Relaxed surfaces of Ir4As4Rb4SiGe3Pt4 (P4mm)

Miller indices refer to the conventional cell with roughly a = 5.7 Å, c = 14.3 Å. A slab's termination, or an adsorbate's site, needn't be the most stable one. Unless it was free, the lattice is the bulk crystal's, which may come from another functional.

A (001) slab (4 As, 3 Ge, 4 Ir, 4 Pt, 4 Rb and 1 Si atoms), relaxed in r2SCAN with the first 6 atoms held:
20
Lattice="5.7135 0 0 0 5.7135 0 0 0 30.1362" pbc="T T F"
As 0 0 12.833
As 2.857 2.857 12.833
Rb 2.857 0 14.977
Rb 0 2.857 14.977
Ge 2.857 2.857 17.079
Si 0 0 17.245
Rb 2.857 2.857 8.247
As 2.857 0 10.076
As 0 2.857 10.076
Ir 1.428 1.428 11.459
Ir 4.286 1.428 11.459
Ir 1.428 4.286 11.459
Ir 4.286 4.286 11.459
Pt 1.426 1.426 18.532
Pt 4.287 1.426 18.532
Pt 1.426 4.287 18.532
Pt 4.287 4.287 18.532
Ge 2.857 0 20.02
Ge 0 2.857 20.02
Rb 0 0 21.872

A (001) slab (4 As, 3 Ge, 4 Ir, 4 Pt, 4 Rb and 1 Si atoms), relaxed in r2SCAN with the first 8 atoms held:
20
Lattice="5.7135 0 0 0 5.7135 0 0 0 27.9986" pbc="T T F"
Pt 1.426 1.426 11.512
Pt 4.288 1.426 11.512
Pt 1.426 4.288 11.512
Pt 4.288 4.288 11.512
Ge 2.857 0 12.995
Ge 0 2.857 12.995
Rb 0 0 15.159
Rb 2.857 2.857 15.165
Rb 2.857 0 8.2
Rb 0 2.857 8.2
Ge 2.857 2.857 10.05
Si 0 0 10.218
As 2.857 0 17.298
As 0 2.857 17.298
Ir 1.428 1.428 18.658
Ir 4.285 1.428 18.658
Ir 1.428 4.285 18.658
Ir 4.285 4.285 18.658
As 0 0 20.043
As 2.857 2.857 20.043

A (001) slab with C added as an adsorbate (4 As, 1 C, 3 Ge, 4 Ir, 4 Pt, 4 Rb and 1 Si atoms), relaxed in r2SCAN with the first 17 atoms held:
21
Lattice="5.7135 0 0 0 5.7135 0 0 0 30.1362" pbc="T T F"
Rb 0 0 7.011
Ge 2.857 0 8.86
Ge 0 2.857 8.86
Pt 1.426 1.426 10.347
Pt 4.288 1.426 10.347
Pt 1.426 4.288 10.347
Pt 4.288 4.288 10.347
Si 0 0 11.641
Ge 2.857 2.857 11.807
Rb 2.857 0 13.909
Rb 0 2.857 13.909
As 0 0 16.053
As 2.857 2.857 16.054
Ir 1.428 1.428 17.43
Ir 4.285 1.428 17.43
Ir 1.428 4.285 17.43
Ir 4.285 4.285 17.43
C 0 2.653 18.201
As 2.857 0.003 18.829
As 0 4.005 19.587
Rb 2.857 2.733 20.64

A (001) slab (4 As, 3 Ge, 4 Ir, 4 Pt, 4 Rb and 1 Si atoms), relaxed in r2SCAN with the first 17 atoms held:
20
Lattice="5.7135 0 0 0 5.7135 0 0 0 30.1362" pbc="T T F"
Rb 0 0 7.011
Ge 2.857 0 8.86
Ge 0 2.857 8.86
Pt 1.426 1.426 10.347
Pt 4.288 1.426 10.347
Pt 1.426 4.288 10.347
Pt 4.288 4.288 10.347
Si 0 0 11.641
Ge 2.857 2.857 11.807
Rb 2.857 0 13.909
Rb 0 2.857 13.909
As 0 0 16.053
As 2.857 2.857 16.054
Ir 1.428 1.428 17.43
Ir 4.285 1.428 17.43
Ir 1.428 4.285 17.43
Ir 4.285 4.285 17.43
As 2.857 0 18.812
As 0 2.857 18.813
Rb 2.857 2.853 20.668

A (001) slab with CH3 added as an adsorbate (4 As, 1 C, 3 Ge, 3 H, 4 Ir, 4 Pt, 4 Rb and 1 Si atoms), relaxed in r2SCAN with the first 17 atoms held:
24
Lattice="5.7135 0 0 0 5.7135 0 0 0 30.1362" pbc="T T F"
Rb 2.857 2.857 6.993
As 2.857 0 8.823
As 0 2.857 8.823
Ir 1.428 1.428 10.206
Ir 4.285 1.428 10.206
Ir 1.428 4.285 10.206
Ir 4.285 4.285 10.206
As 0 0 11.583
As 2.857 2.857 11.583
Rb 2.857 0 13.727
Rb 0 2.857 13.727
Ge 2.857 2.857 15.829
Si 0 0 15.995
Pt 1.426 1.426 17.289
Pt 4.288 1.426 17.289
Pt 1.426 4.288 17.289
Pt 4.288 4.288 17.289
Ge 0 2.892 18.756
Ge 2.857 5.664 18.796
Rb 0 0.179 20.635
H 1.987 4.039 20.729
H 3.726 4.039 20.729
C 2.857 4.703 20.702
H 2.857 5.364 21.581

A (001) slab with CH3 added as an adsorbate (4 As, 1 C, 3 Ge, 3 H, 4 Ir, 4 Pt, 4 Rb and 1 Si atoms), relaxed in r2SCAN with the first 17 atoms held:
24
Lattice="5.7135 0 0 0 5.7135 0 0 0 30.1362" pbc="T T F"
Rb 2.857 2.857 6.993
As 2.857 0 8.823
As 0 2.857 8.823
Ir 1.428 1.428 10.206
Ir 4.285 1.428 10.206
Ir 1.428 4.285 10.206
Ir 4.285 4.285 10.206
As 0 0 11.583
As 2.857 2.857 11.583
Rb 2.857 0 13.727
Rb 0 2.857 13.727
Ge 2.857 2.857 15.829
Si 0 0 15.995
Pt 1.426 1.426 17.289
Pt 4.288 1.426 17.289
Pt 1.426 4.288 17.289
Pt 4.288 4.288 17.289
Ge 2.856 0 18.787
Ge 0.004 2.857 18.755
Rb 5.664 0 20.406
C 2.722 0 20.973
H 2.182 0.903 21.271
H 2.182 4.811 21.271
H 3.612 0 21.597
